Relaxed crystal structures

Hf6Zr3O (Cmc21), relaxed in r2SCAN:
{"group": "Cmc2_1", "cell": {"a": 9.692, "b": 16.711, "c": 5.11}, "sites": [["Hf", "4a", 0, 0.0562, 0], ["Hf", "4a", 0, 0.2773, 0.4951], ["Hf", "8b", 0.1659, 0.4443, 0.4997], ["Hf", "8b", 0.1668, 0.2217, 0.0023], ["Zr", "4a", 0, 0.3904, 1.0002], ["Zr", "8b", 0.1658, 0.1103, 0.4947], ["O", "4a", 0, 0.1679, 0.7535]]}
